Relaxed surfaces of Fe3B (Pnma)

Miller indices refer to the conventional cell with roughly a = 5.5 Å, b = 6.7 Å, c = 4.4 Å. A slab's termination, or an adsorbate's site, needn't be the most stable one. Unless it was free, the lattice is the bulk crystal's, which may come from another functional.

A (011) slab with N added as an adsorbate (B8Fe24N, net moment 52.8 μB), relaxed in RPBE with the first 16 atoms held:
33
Lattice="5.4905 0 0 0 8.0316 0 0 0 20.4788" pbc="T T F"
Fe 2.66 3.281 5.978
Fe 0.085 7.296 5.978
Fe 4.671 1.609 6.131
Fe 3.564 5.625 6.131
B 0.653 2.972 6.484
B 2.092 6.988 6.484
Fe 1.7 1.108 6.716
Fe 1.045 5.123 6.716
Fe 4.562 3.818 7.431
Fe 3.674 7.834 7.431
B 3.371 2.022 7.743
B 4.865 6.038 7.743
Fe 1.758 3.272 8.277
Fe 0.987 7.287 8.277
Fe 5.341 1.532 8.552
Fe 2.895 5.548 8.552
Fe 2.6 0.924 9.451
Fe 0.121 4.946 9.461
Fe 3.735 3.182 9.691
Fe 4.524 7.254 9.671
B 2.113 4.453 10.201
B 0.621 0.456 10.258
Fe 0.905 2.646 10.533
Fe 1.787 6.682 10.522
Fe 3.736 5.381 11.248
B 4.869 3.667 11.345
Fe 4.422 1.344 11.442
B 3.391 7.479 11.378
Fe 1.937 0.814 11.913
Fe 0.919 4.866 11.888
Fe 2.834 3.246 11.957
Fe 5.398 7.176 11.957
N 3.18 1.774 12.808

A (011) slab with N added as an adsorbate (B8Fe24N, net moment 53 μB), relaxed in RPBE with the first 16 atoms held:
33
Lattice="5.4905 0 0 0 8.0316 0 0 0 20.4788" pbc="T T F"
Fe 2.66 3.281 5.978
Fe 0.085 7.296 5.978
Fe 4.671 1.609 6.131
Fe 3.564 5.625 6.131
B 0.653 2.972 6.484
B 2.092 6.988 6.484
Fe 1.7 1.108 6.716
Fe 1.045 5.123 6.716
Fe 4.562 3.818 7.431
Fe 3.674 7.834 7.431
B 3.371 2.022 7.743
B 4.865 6.038 7.743
Fe 1.758 3.272 8.277
Fe 0.987 7.287 8.277
Fe 5.341 1.532 8.552
Fe 2.895 5.548 8.552
Fe 0.121 4.94 9.447
Fe 2.67 0.923 9.511
Fe 3.732 3.19 9.69
Fe 4.516 7.221 9.705
B 0.658 0.431 10.15
B 2.106 4.452 10.224
Fe 0.925 2.658 10.497
Fe 1.791 6.666 10.532
Fe 3.74 5.36 11.275
B 4.847 3.571 11.408
B 3.346 7.613 11.374
Fe 4.564 1.329 11.491
Fe 1.746 0.851 11.912
Fe 2.842 3.117 11.934
Fe 0.844 4.869 11.87
Fe 5.349 7.137 12.018
N 0.248 0.626 12.848
